Relaxed structures from a DFT study of these cases:
- bis(ethylcyclopentadienyl)ruthenium adsorbed on a full inhibitor layer of trimethoxy(phenyl)silane (bound by SiPh(OMe)3 → SiC8H11O2* + CH3O*; 1.1 per nm²) on bare TiN(100)
- the reaction [CH3O]* + Ru(EtCp)2 → EtCp* + [CH3O]Ru(EtCp) (Ru(EtCp)2 = bis(ethylcyclopentadienyl)ruthenium) at a full inhibitor layer of trimethoxy(phenyl)silane (bound by SiPh(OMe)3 → SiC8H11O2* + CH3O*; 1.1 per nm²) on bare TiN(100)
- bis(ethylcyclopentadienyl)ruthenium adsorbed on a full inhibitor layer of trimethoxy(phenyl)silane (bound by SiPh(OMe)3 → SiC8H11O2* + CH3O*; 1.1 per nm²), less one molecule per cell, on bare TiN(100)
- the reaction Ru(EtCp)2 → C14H17Ru* + H* (by C-H scission, on the surface's metal atoms; Ru(EtCp)2 = bis(ethylcyclopentadienyl)ruthenium) at a full inhibitor layer of trimethoxy(phenyl)silane (bound by SiPh(OMe)3 → SiC8H11O2* + CH3O*; 1.1 per nm²), less one molecule per cell, on bare TiN(100)
- the reaction [CH3O]* + Ru(EtCp)2 → EtCp* + [CH3O]Ru(EtCp)* (Ru(EtCp)2 = bis(ethylcyclopentadienyl)ruthenium) at a full inhibitor layer of trimethoxy(phenyl)silane (bound by SiPh(OMe)3 → SiC8H11O2* + CH3O*; 1.1 per nm²), less one molecule per cell, on bare TiN(100)

They can include metastable forms and reference structures, such as a clean host or a free molecule. Learned potentials proposed many of the starting structures, and made any amorphous part.

A slab (C23H32N80O3RuSiTi80), relaxed in r2SCAN+rVV10 with the first 80 atoms held:
220
Lattice="13.3585 0 0 0 13.3585 0 0 0 27.5" pbc="T T F"
N 0 0 6
N 6.679 0 6
Ti 4.676 0.668 6
Ti 11.355 0.668 6
N 2.672 1.336 6
N 9.351 1.336 6
Ti 0.668 2.004 6
Ti 7.347 2.004 6
N 5.343 2.672 6
N 12.023 2.672 6
Ti 3.34 3.34 6
Ti 10.019 3.34 6
N 1.336 4.008 6
N 8.015 4.008 6
Ti 6.011 4.676 6
Ti 12.691 4.676 6
N 4.008 5.343 6
N 10.687 5.343 6
Ti 2.004 6.011 6
Ti 8.683 6.011 6
N 0 6.679 6
N 6.679 6.679 6
Ti 4.676 7.347 6
Ti 11.355 7.347 6
N 2.672 8.015 6
N 9.351 8.015 6
Ti 0.668 8.683 6
Ti 7.347 8.683 6
N 5.343 9.351 6
N 12.023 9.351 6
Ti 3.34 10.019 6
Ti 10.019 10.019 6
N 1.336 10.687 6
N 8.015 10.687 6
Ti 6.011 11.355 6
Ti 12.691 11.355 6
N 4.008 12.023 6
N 10.687 12.023 6
Ti 2.004 12.691 6
Ti 8.683 12.691 6
Ti 0 0 8.112
Ti 6.679 0 8.112
N 4.676 0.668 8.112
N 11.355 0.668 8.112
Ti 2.672 1.336 8.112
Ti 9.351 1.336 8.112
N 0.668 2.004 8.112
N 7.347 2.004 8.112
Ti 5.343 2.672 8.112
Ti 12.023 2.672 8.112
N 3.34 3.34 8.112
N 10.019 3.34 8.112
Ti 1.336 4.008 8.112
Ti 8.015 4.008 8.112
N 6.011 4.676 8.112
N 12.691 4.676 8.112
Ti 4.008 5.343 8.112
Ti 10.687 5.343 8.112
N 2.004 6.011 8.112
N 8.683 6.011 8.112
Ti 0 6.679 8.112
Ti 6.679 6.679 8.112
N 4.676 7.347 8.112
N 11.355 7.347 8.112
Ti 2.672 8.015 8.112
Ti 9.351 8.015 8.112
N 0.668 8.683 8.112
N 7.347 8.683 8.112
Ti 5.343 9.351 8.112
Ti 12.023 9.351 8.112
N 3.34 10.019 8.112
N 10.019 10.019 8.112
Ti 1.336 10.687 8.112
Ti 8.015 10.687 8.112
N 6.011 11.355 8.112
N 12.691 11.355 8.112
Ti 4.008 12.023 8.112
Ti 10.687 12.023 8.112
N 2.004 12.691 8.112
N 8.683 12.691 8.112
N 6.68 0.002 10.237
N 13.354 0 10.236
Ti 4.675 0.671 10.204
N 2.677 1.336 10.237
N 9.351 1.337 10.243
Ti 0.668 1.994 10.217
Ti 7.364 2.031 10.221
N 5.343 2.672 10.238
N 12.016 2.67 10.243
Ti 3.339 3.35 10.226
Ti 9.993 3.332 10.22
N 1.337 4.007 10.233
Ti 6.026 4.674 10.224
Ti 12.692 4.669 10.222
N 4.016 5.35 10.239
N 10.686 5.342 10.234
Ti 2.01 6.014 10.219
Ti 8.671 5.984 10.217
N 6.679 6.679 10.245
N 13.357 6.678 10.235
Ti 11.356 7.348 10.2
Ti 4.682 7.367 10.231
N 2.675 8.015 10.235
N 9.345 8.01 10.238
Ti 0.674 8.681 10.219
Ti 7.317 8.686 10.224
N 5.345 9.347 10.246
N 12.023 9.348 10.233
Ti 3.375 10.006 10.215
Ti 10.021 10.03 10.229
N 1.338 10.685 10.233
N 8.014 10.688 10.235
Ti 6.004 11.328 10.212
Ti 12.67 11.368 10.229
N 4.008 12.026 10.234
N 10.684 12.024 10.234
Ti 1.995 12.691 10.223
Ti 8.701 12.702 10.234
Ti 11.353 0.664 10.25
N 8.012 4.01 10.267
Ti 2.684 1.361 12.235
Ti 5.366 2.66 12.23
Ti 12.076 2.77 12.23
Ti 1.337 4.003 12.224
Ti 3.965 5.263 12.233
Ti 10.667 5.356 12.222
Ti 6.763 6.655 12.233
Ti 13.349 6.657 12.229
Ti 2.59 8.04 12.221
Ti 9.368 8.04 12.221
Ti 12.052 9.326 12.224
Ti 1.338 10.681 12.215
Ti 8.004 10.682 12.228
Ti 3.985 12.042 12.223
Ti 0.117 13.334 12.238
Ti 6.661 13.327 12.217
Ti 9.229 1.395 12.278
N 10.038 3.347 12.325
N 3.331 10.02 12.334
Ti 10.644 11.878 12.275
N 4.677 0.669 12.382
N 0.671 2.007 12.371
N 7.322 1.998 12.375
N 3.34 3.332 12.401
N 5.997 4.683 12.364
N 12.691 4.683 12.399
N 1.999 6.011 12.376
N 8.695 6.029 12.36
N 11.355 7.344 12.381
N 0.664 8.68 12.401
N 7.35 8.675 12.353
Ti 5.359 9.467 12.414
N 10.014 9.989 12.406
N 12.701 11.349 12.383
N 6.009 11.38 12.366
N 2.022 12.687 12.393
N 8.671 12.69 12.366
Ti 8.012 4.019 12.526
N 4.653 7.315 12.509
N 11.371 0.67 12.586
H 4.809 7.546 13.513
Si 11.108 0.486 14.252
O 8.145 4.045 14.401
H 3.687 5.871 14.45
O 9.71 1.332 14.523
O 10.751 12.239 14.499
C 5.401 9.499 14.625
H 10.152 4.267 14.821
H 2.613 8.975 14.802
H 7.636 9.47 14.865
H 2.658 10.715 14.853
H 0.319 12.574 14.87
H 6.446 5.519 15.031
H 9.136 5.693 15.149
H 12.059 10.758 15.098
C 9.155 4.591 15.175
C 0.355 0.236 15.251
C 12.551 1.025 15.265
H 1.388 5.662 15.259
C 6.664 9.653 15.31
H 8.289 0.081 15.376
C 2.915 9.817 15.439
C 8.734 1.067 15.538
H 7.98 1.848 15.459
H 3.555 4.449 15.473
C 3.535 5.546 15.489
C 11.197 11.312 15.484
C 4.402 9.78 15.636
H 2.459 0.116 15.676
C 1.569 0.737 15.71
H 10.382 10.618 15.689
C 12.637 2.325 15.781
H 11.754 2.957 15.798
C 2.166 6.036 15.929
C 6.06 5.964 15.941
H 2.125 7.127 15.924
C 1.635 2.033 16.212
H 9.058 4.277 16.224
C 0.486 2.819 16.261
C 4.678 6.058 16.305
Ru 5.588 8.079 16.359
H 11.482 11.833 16.401
H 9.204 1.101 16.525
H 1.027 9.73 16.495
H 2.578 2.427 16.574
H 0.534 3.823 16.665
C 2.093 9.808 16.72
C 6.458 10.04 16.67
H 1.935 5.7 16.943
C 5.05 10.117 16.875
C 6.844 6.432 17.04
H 7.921 6.483 17.075
H 2.244 10.724 17.295
H 2.371 8.965 17.357
H 7.221 10.218 17.416
C 4.618 6.587 17.633
H 4.563 10.369 17.806
C 5.953 6.817 18.086
H 3.719 6.774 18.202
H 6.236 7.215 19.05

A slab (C9H14N80O3SiTi80), relaxed in r2SCAN+rVV10 with the first 80 atoms held:
187
Lattice="13.3585 0 0 0 13.3585 0 0 0 25" pbc="T T F"
N 0 0 6
N 6.679 0 6
Ti 4.676 0.668 6
Ti 11.355 0.668 6
N 2.672 1.336 6
N 9.351 1.336 6
Ti 0.668 2.004 6
Ti 7.347 2.004 6
N 5.343 2.672 6
N 12.023 2.672 6
Ti 3.34 3.34 6
Ti 10.019 3.34 6
N 1.336 4.008 6
N 8.015 4.008 6
Ti 6.011 4.676 6
Ti 12.691 4.676 6
N 4.008 5.343 6
N 10.687 5.343 6
Ti 2.004 6.011 6
Ti 8.683 6.011 6
N 0 6.679 6
N 6.679 6.679 6
Ti 4.676 7.347 6
Ti 11.355 7.347 6
N 2.672 8.015 6
N 9.351 8.015 6
Ti 0.668 8.683 6
Ti 7.347 8.683 6
N 5.343 9.351 6
N 12.023 9.351 6
Ti 3.34 10.019 6
Ti 10.019 10.019 6
N 1.336 10.687 6
N 8.015 10.687 6
Ti 6.011 11.355 6
Ti 12.691 11.355 6
N 4.008 12.023 6
N 10.687 12.023 6
Ti 2.004 12.691 6
Ti 8.683 12.691 6
Ti 0 0 8.112
Ti 6.679 0 8.112
N 4.676 0.668 8.112
N 11.355 0.668 8.112
Ti 2.672 1.336 8.112
Ti 9.351 1.336 8.112
N 0.668 2.004 8.112
N 7.347 2.004 8.112
Ti 5.343 2.672 8.112
Ti 12.023 2.672 8.112
N 3.34 3.34 8.112
N 10.019 3.34 8.112
Ti 1.336 4.008 8.112
Ti 8.015 4.008 8.112
N 6.011 4.676 8.112
N 12.691 4.676 8.112
Ti 4.008 5.343 8.112
Ti 10.687 5.343 8.112
N 2.004 6.011 8.112
N 8.683 6.011 8.112
Ti 0 6.679 8.112
Ti 6.679 6.679 8.112
N 4.676 7.347 8.112
N 11.355 7.347 8.112
Ti 2.672 8.015 8.112
Ti 9.351 8.015 8.112
N 0.668 8.683 8.112
N 7.347 8.683 8.112
Ti 5.343 9.351 8.112
Ti 12.023 9.351 8.112
N 3.34 10.019 8.112
N 10.019 10.019 8.112
Ti 1.336 10.687 8.112
Ti 8.015 10.687 8.112
N 6.011 11.355 8.112
N 12.691 11.355 8.112
Ti 4.008 12.023 8.112
Ti 10.687 12.023 8.112
N 2.004 12.691 8.112
N 8.683 12.691 8.112
N 6.679 0.004 10.241
N 13.355 0 10.237
Ti 4.673 0.668 10.214
N 2.68 1.338 10.235
N 9.35 1.338 10.245
Ti 0.672 1.999 10.212
Ti 7.362 2.026 10.226
N 5.342 2.673 10.239
N 12.016 2.671 10.242
Ti 3.338 3.345 10.221
Ti 9.992 3.337 10.228
N 1.339 4.012 10.234
Ti 6.034 4.67 10.215
Ti 12.692 4.667 10.232
N 4.014 5.341 10.241
N 10.685 5.343 10.238
Ti 2.004 6.015 10.218
Ti 8.672 5.982 10.213
N -0.001 6.679 10.237
N 6.678 6.678 10.238
Ti 4.673 7.345 10.221
Ti 11.352 7.349 10.21
N 2.672 8.015 10.237
N 9.348 8.007 10.239
Ti 0.671 8.681 10.211
Ti 7.346 8.678 10.217
N 5.345 9.348 10.237
N 12.025 9.348 10.234
Ti 3.346 10.015 10.215
Ti 10.022 10.031 10.232
N 1.336 10.687 10.239
N 8.014 10.686 10.237
Ti 6.011 11.35 10.213
Ti 12.677 11.363 10.235
N 4.009 12.022 10.237
N 10.687 12.026 10.239
Ti 2 12.695 10.229
Ti 8.699 12.7 10.239
Ti 11.354 0.669 10.267
N 8.011 4.009 10.268
Ti 2.686 1.358 12.236
Ti 5.354 2.67 12.23
Ti 12.088 2.773 12.238
Ti 1.356 4.008 12.232
Ti 3.998 5.345 12.229
Ti 10.672 5.358 12.226
Ti 0.002 6.668 12.23
Ti 6.679 6.681 12.227
Ti 2.671 8.017 12.23
Ti 9.354 8.032 12.226
Ti 12.046 9.323 12.224
Ti 5.342 9.351 12.23
Ti 1.342 10.668 12.226
Ti 7.99 10.679 12.227
Ti 3.998 12.024 12.229
Ti 0.121 13.34 12.24
Ti 6.656 13.329 12.225
Ti 9.225 1.403 12.28
N 0.678 2.011 12.338
N 10.03 3.356 12.332
N 8.682 6.03 12.35
Ti 10.648 11.88 12.278
N 4.677 0.667 12.39
N 7.318 2.004 12.381
N 3.348 3.346 12.391
N 5.994 4.688 12.354
N 12.697 4.692 12.396
N 2.012 6.017 12.391
N 4.674 7.348 12.386
N 11.355 7.344 12.386
N 0.673 8.677 12.391
N 7.339 8.678 12.387
N 3.342 10.011 12.388
N 10.011 9.99 12.411
N 12.704 11.344 12.387
N 6.006 11.351 12.391
N 2.024 12.682 12.394
N 8.667 12.687 12.373
Ti 7.999 4.043 12.542
N 11.364 0.671 12.555
Si 11.136 0.527 14.23
O 8.105 4.072 14.415
O 9.723 1.346 14.507
O 10.811 12.286 14.54
H 10.056 4.662 14.779
H 0.441 12.778 15.028
C 12.593 1.219 15.127
H 12.264 10.912 15.06
C 0.44 0.497 15.182
C 9.041 4.684 15.225
C 12.64 2.609 15.333
H 11.72 3.188 15.304
H 8.36 0.093 15.442
H 2.577 0.573 15.426
C 1.656 1.146 15.401
H 7.996 1.854 15.45
H 8.794 5.74 15.41
C 11.375 11.384 15.488
C 8.775 1.099 15.551
C 1.684 2.529 15.57
C 0.497 3.258 15.553
H 2.631 3.036 15.709
H 0.515 4.332 15.701
H 10.63 10.619 15.707
H 9.114 4.176 16.198
H 11.643 11.911 16.407
H 9.26 1.193 16.526

A slab (C23H32N80O3RuSiTi80), relaxed in r2SCAN+rVV10 with the first 80 atoms held:
220
Lattice="13.3585 0 0 0 13.3585 0 0 0 27.5" pbc="T T F"
N 0 0 6
N 6.679 0 6
Ti 4.676 0.668 6
Ti 11.355 0.668 6
N 2.672 1.336 6
N 9.351 1.336 6
Ti 0.668 2.004 6
Ti 7.347 2.004 6
N 5.343 2.672 6
N 12.023 2.672 6
Ti 3.34 3.34 6
Ti 10.019 3.34 6
N 1.336 4.008 6
N 8.015 4.008 6
Ti 6.011 4.676 6
Ti 12.691 4.676 6
N 4.008 5.343 6
N 10.687 5.343 6
Ti 2.004 6.011 6
Ti 8.683 6.011 6
N 0 6.679 6
N 6.679 6.679 6
Ti 4.676 7.347 6
Ti 11.355 7.347 6
N 2.672 8.015 6
N 9.351 8.015 6
Ti 0.668 8.683 6
Ti 7.347 8.683 6
N 5.343 9.351 6
N 12.023 9.351 6
Ti 3.34 10.019 6
Ti 10.019 10.019 6
N 1.336 10.687 6
N 8.015 10.687 6
Ti 6.011 11.355 6
Ti 12.691 11.355 6
N 4.008 12.023 6
N 10.687 12.023 6
Ti 2.004 12.691 6
Ti 8.683 12.691 6
Ti 0 0 8.112
Ti 6.679 0 8.112
N 4.676 0.668 8.112
N 11.355 0.668 8.112
Ti 2.672 1.336 8.112
Ti 9.351 1.336 8.112
N 0.668 2.004 8.112
N 7.347 2.004 8.112
Ti 5.343 2.672 8.112
Ti 12.023 2.672 8.112
N 3.34 3.34 8.112
N 10.019 3.34 8.112
Ti 1.336 4.008 8.112
Ti 8.015 4.008 8.112
N 6.011 4.676 8.112
N 12.691 4.676 8.112
Ti 4.008 5.343 8.112
Ti 10.687 5.343 8.112
N 2.004 6.011 8.112
N 8.683 6.011 8.112
Ti 0 6.679 8.112
Ti 6.679 6.679 8.112
N 4.676 7.347 8.112
N 11.355 7.347 8.112
Ti 2.672 8.015 8.112
Ti 9.351 8.015 8.112
N 0.668 8.683 8.112
N 7.347 8.683 8.112
Ti 5.343 9.351 8.112
Ti 12.023 9.351 8.112
N 3.34 10.019 8.112
N 10.019 10.019 8.112
Ti 1.336 10.687 8.112
Ti 8.015 10.687 8.112
N 6.011 11.355 8.112
N 12.691 11.355 8.112
Ti 4.008 12.023 8.112
Ti 10.687 12.023 8.112
N 2.004 12.691 8.112
N 8.683 12.691 8.112
N 6.68 0.005 10.242
Ti 4.675 0.679 10.214
Ti 11.35 0.664 10.188
N 2.675 1.338 10.239
Ti 0.669 2 10.231
Ti 7.354 2.024 10.25
N 5.345 2.673 10.234
Ti 3.35 3.346 10.2
Ti 10 3.329 10.235
N 1.338 4.008 10.241
Ti 6.021 4.666 10.219
Ti 12.688 4.672 10.227
N 4.013 5.341 10.24
N 10.684 5.343 10.235
Ti 2.012 6.008 10.225
Ti 8.677 5.989 10.217
N 0.001 6.677 10.239
N 6.679 6.679 10.232
Ti 4.67 7.336 10.231
Ti 11.353 7.348 10.21
N 2.673 8.011 10.242
N 9.35 8.013 10.236
Ti 0.672 8.679 10.214
Ti 7.347 8.685 10.21
N 5.344 9.347 10.238
N 12.026 9.347 10.236
Ti 3.344 10.013 10.213
Ti 10.026 10.036 10.234
N 1.335 10.684 10.239
N 8.014 10.691 10.237
Ti 6.007 11.355 10.212
Ti 12.675 11.364 10.23
N 4.008 12.024 10.237
N 10.69 12.03 10.242
Ti 2.002 12.69 10.224
Ti 8.704 12.703 10.237
N 13.354 0.002 10.25
N 9.351 1.338 10.253
N 12.019 2.667 10.25
N 8.012 4.01 10.271
Ti 2.686 1.362 12.241
Ti 12.079 2.764 12.239
Ti 1.358 4.008 12.24
Ti 10.67 5.357 12.228
Ti 0 6.666 12.232
Ti 6.686 6.702 12.217
Ti 2.676 8.01 12.236
Ti 9.356 8.033 12.224
Ti 12.047 9.329 12.226
Ti 5.343 9.354 12.23
Ti 1.34 10.667 12.227
Ti 7.99 10.682 12.223
Ti 3.994 12.024 12.229
Ti 0.107 13.334 12.243
Ti 6.658 13.334 12.225
Ti 9.22 1.403 12.3
Ti 5.34 2.667 12.282
N 3.333 3.335 12.279
N 10.024 3.346 12.343
N 6.025 4.697 12.286
Ti 3.997 5.317 12.275
Ti 10.654 11.882 12.291
N 4.672 0.661 12.356
N 0.678 2.007 12.395
N 7.324 2.001 12.405
Ti 7.98 4.058 12.426
N 12.692 4.68 12.404
N 2.006 6.013 12.382
N 8.684 6.039 12.358
N 4.679 7.349 12.399
N 11.356 7.344 12.387
N 0.674 8.674 12.389
N 7.34 8.687 12.378
N 3.341 10.011 12.387
N 10.013 9.996 12.41
N 12.706 11.344 12.376
N 6.003 11.353 12.393
N 2.013 12.686 12.405
N 8.67 12.688 12.373
N 11.411 0.694 12.725
Si 11.038 0.491 14.358
H 5.182 5.362 14.382
O 9.599 1.309 14.538
H 6.104 2.739 14.452
H 10.023 4.232 14.461
O 10.768 12.208 14.486
O 7.951 4.221 14.586
C 5.133 3.118 14.789
C 4.65 4.487 14.762
H 4.869 0.359 14.932
H 7.55 7.107 15.014
C 9.21 4.596 15.106
C 3.304 4.466 15.186
H 9.299 5.687 15.205
H 7.963 0.3 15.312
C 4.057 2.302 15.254
H 2.664 5.333 15.278
H 3.189 0.363 15.438
C 2.948 3.133 15.463
H 10.607 10.423 15.466
H 9.137 11.422 15.487
C 4.157 0.851 15.604
C 8.633 1.126 15.576
H 7.886 8.743 15.595
C 10.228 11.442 15.554
H 13.304 12.456 15.588
C 12.205 0.952 15.715
H 8.057 2.048 15.668
H 1.978 2.799 15.809
C 7.343 7.82 15.818
H 6.275 8.049 15.788
C 13.215 0.054 16.096
H 11.346 2.889 16.107
H 9.369 4.151 16.094
Ru 6.476 4.406 16.175
C 12.116 2.178 16.388
H 9.132 0.906 16.524
H 10.531 11.863 16.516
C 0.737 0.367 17.124
C 4.596 0.627 17.054
H 5.579 1.075 17.221
H 4.874 6.495 17.181
H 8.836 7.029 17.157
C 7.761 7.232 17.165
H 4.656 12.92 17.292
C 12.997 2.491 17.417
H 1.513 13.023 17.407
C 5.607 5.768 17.502
C 7.039 5.97 17.519
H 3.897 1.098 17.749
C 0.624 1.584 17.789
H 12.919 3.445 17.926
C 5.313 4.44 17.941
H 4.334 3.987 17.984
C 7.62 4.744 17.97
H 7.593 7.974 17.955
H 8.676 4.566 18.111
C 6.568 3.792 18.192
H 6.697 2.775 18.532
H 1.312 1.829 18.589

A slab (C15H20N80O2SiTi80), relaxed in r2SCAN+rVV10 with the first 80 atoms held:
198
Lattice="13.3585 0 0 0 13.3585 0 0 0 27.5" pbc="T T F"
N 0 0 6
N 6.679 0 6
Ti 4.676 0.668 6
Ti 11.355 0.668 6
N 2.672 1.336 6
N 9.351 1.336 6
Ti 0.668 2.004 6
Ti 7.347 2.004 6
N 5.343 2.672 6
N 12.023 2.672 6
Ti 3.34 3.34 6
Ti 10.019 3.34 6
N 1.336 4.008 6
N 8.015 4.008 6
Ti 6.011 4.676 6
Ti 12.691 4.676 6
N 4.008 5.343 6
N 10.687 5.343 6
Ti 2.004 6.011 6
Ti 8.683 6.011 6
N 0 6.679 6
N 6.679 6.679 6
Ti 4.676 7.347 6
Ti 11.355 7.347 6
N 2.672 8.015 6
N 9.351 8.015 6
Ti 0.668 8.683 6
Ti 7.347 8.683 6
N 5.343 9.351 6
N 12.023 9.351 6
Ti 3.34 10.019 6
Ti 10.019 10.019 6
N 1.336 10.687 6
N 8.015 10.687 6
Ti 6.011 11.355 6
Ti 12.691 11.355 6
N 4.008 12.023 6
N 10.687 12.023 6
Ti 2.004 12.691 6
Ti 8.683 12.691 6
Ti 0 0 8.112
Ti 6.679 0 8.112
N 4.676 0.668 8.112
N 11.355 0.668 8.112
Ti 2.672 1.336 8.112
Ti 9.351 1.336 8.112
N 0.668 2.004 8.112
N 7.347 2.004 8.112
Ti 5.343 2.672 8.112
Ti 12.023 2.672 8.112
N 3.34 3.34 8.112
N 10.019 3.34 8.112
Ti 1.336 4.008 8.112
Ti 8.015 4.008 8.112
N 6.011 4.676 8.112
N 12.691 4.676 8.112
Ti 4.008 5.343 8.112
Ti 10.687 5.343 8.112
N 2.004 6.011 8.112
N 8.683 6.011 8.112
Ti 0 6.679 8.112
Ti 6.679 6.679 8.112
N 4.676 7.347 8.112
N 11.355 7.347 8.112
Ti 2.672 8.015 8.112
Ti 9.351 8.015 8.112
N 0.668 8.683 8.112
N 7.347 8.683 8.112
Ti 5.343 9.351 8.112
Ti 12.023 9.351 8.112
N 3.34 10.019 8.112
N 10.019 10.019 8.112
Ti 1.336 10.687 8.112
Ti 8.015 10.687 8.112
N 6.011 11.355 8.112
N 12.691 11.355 8.112
Ti 4.008 12.023 8.112
Ti 10.687 12.023 8.112
N 2.004 12.691 8.112
N 8.683 12.691 8.112
N 6.677 0.001 10.24
Ti 4.666 0.681 10.218
Ti 11.348 0.663 10.188
N 2.672 1.338 10.246
N 9.355 1.336 10.245
Ti 0.673 2.007 10.237
Ti 7.357 2.002 10.243
N 5.345 2.674 10.245
Ti 3.338 3.343 10.183
Ti 10.019 3.324 10.228
N 1.338 4.008 10.247
N 8.009 4.011 10.239
Ti 5.997 4.677 10.224
Ti 12.697 4.672 10.23
N 4.008 5.343 10.246
N 10.686 5.343 10.239
Ti 2.014 6 10.229
Ti 8.68 6.013 10.211
N 0.004 6.677 10.241
N 6.676 6.678 10.241
Ti 4.673 7.341 10.228
Ti 11.353 7.349 10.207
N 2.673 8.011 10.242
N 9.349 8.017 10.238
Ti 0.671 8.679 10.215
Ti 7.343 8.68 10.213
N 5.344 9.349 10.239
N 12.025 9.347 10.236
Ti 3.345 10.016 10.214
Ti 10.024 10.032 10.239
N 1.336 10.686 10.24
N 8.013 10.69 10.239
Ti 6.008 11.357 10.215
Ti 12.676 11.362 10.23
N 4.007 12.026 10.24
N 10.689 12.027 10.243
Ti 2.002 12.695 10.23
Ti 8.705 12.703 10.239
N 13.354 0.003 10.252
N 12.024 2.667 10.253
Ti 12.071 2.772 12.244
N 3.353 3.333 12.206
Ti 8.007 4.034 12.226
Ti 10.67 5.36 12.227
Ti 0.001 6.665 12.232
Ti 6.676 6.684 12.232
Ti 2.674 8.012 12.233
Ti 9.351 8.029 12.231
Ti 12.046 9.329 12.227
Ti 5.343 9.355 12.231
Ti 1.338 10.669 12.228
Ti 7.99 10.683 12.225
Ti 3.994 12.028 12.233
Ti 0.106 13.335 12.245
Ti 6.657 13.344 12.227
N 4.676 0.662 12.344
Ti 2.689 1.376 12.28
Ti 9.219 1.396 12.294
Ti 5.339 2.682 12.278
Ti 1.377 4.002 12.287
Ti 4 5.316 12.287
Ti 10.658 11.881 12.292
N 0.664 2.003 12.369
N 7.323 2.015 12.423
N 10.021 3.358 12.373
N 6.019 4.693 12.358
N 12.695 4.683 12.41
N 2.007 6.023 12.366
N 8.681 6.018 12.387
N 4.674 7.348 12.393
N 11.356 7.343 12.384
N 0.673 8.675 12.388
N 7.337 8.681 12.389
N 3.341 10.013 12.386
N 10.012 9.994 12.41
N 12.705 11.345 12.377
N 6.002 11.354 12.391
N 2.012 12.691 12.41
N 8.669 12.686 12.373
N 11.405 0.694 12.727
Si 11.025 0.495 14.36
O 9.572 1.301 14.511
O 10.771 12.212 14.502
C 2.338 3.861 14.83
C 3.61 4.483 14.834
H 5.505 0.765 14.928
C 2.539 2.463 14.94
H 1.38 4.372 14.882
H 3.794 5.553 14.9
H 1.759 1.719 15.049
C 3.928 2.215 15.041
C 4.588 3.464 14.953
H 5.652 3.628 15.087
H 3.908 0.082 15.151
H 9.075 11.375 15.338
H 8.018 0.272 15.419
C 4.553 0.916 15.453
C 8.599 1.19 15.546
H 7.927 2.044 15.469
C 10.145 11.472 15.543
H 10.592 10.478 15.57
C 12.16 1.032 15.712
H 11.511 3.091 15.676
H 13.036 12.442 16.009
C 12.185 2.37 16.133
C 13.035 0.123 16.324
H 9.084 1.191 16.525
H 10.293 11.965 16.507
C 4.796 0.854 16.963
C 13.055 2.784 17.133
C 0.541 0.536 17.331
H 5.461 1.662 17.278
H 5.246 13.26 17.257
H 13.074 3.823 17.44
H 3.857 0.974 17.507
C 0.553 1.867 17.733
H 1.215 13.182 17.792
H 1.238 2.195 18.505

A molecule (C8H12ORu), relaxed in r2SCAN+rVV10:
22
C8H12ORu
C 1.978 1.091 -2.829
O 2.034 0.081 -1.862
H 1.954 0.65 -3.831
H 2.861 1.733 -2.753
H 1.083 1.707 -2.694
Ru 1.286 -0.769 -0.397
C 0.65 -0.259 1.544
C -0.446 -0.206 0.609
C -1.303 0.977 0.309
C -2.495 1.073 1.265
C -0.606 -1.54 0.087
C 0.371 -2.387 0.696
C 1.142 -1.599 1.594
H 1.042 0.581 2.098
H -0.696 1.884 0.377
H -1.656 0.909 -0.723
H -2.157 1.162 2.299
H -3.121 0.182 1.195
H -3.112 1.942 1.032
H -1.334 -1.841 -0.653
H 0.534 -3.43 0.472
H 1.991 -1.941 2.164
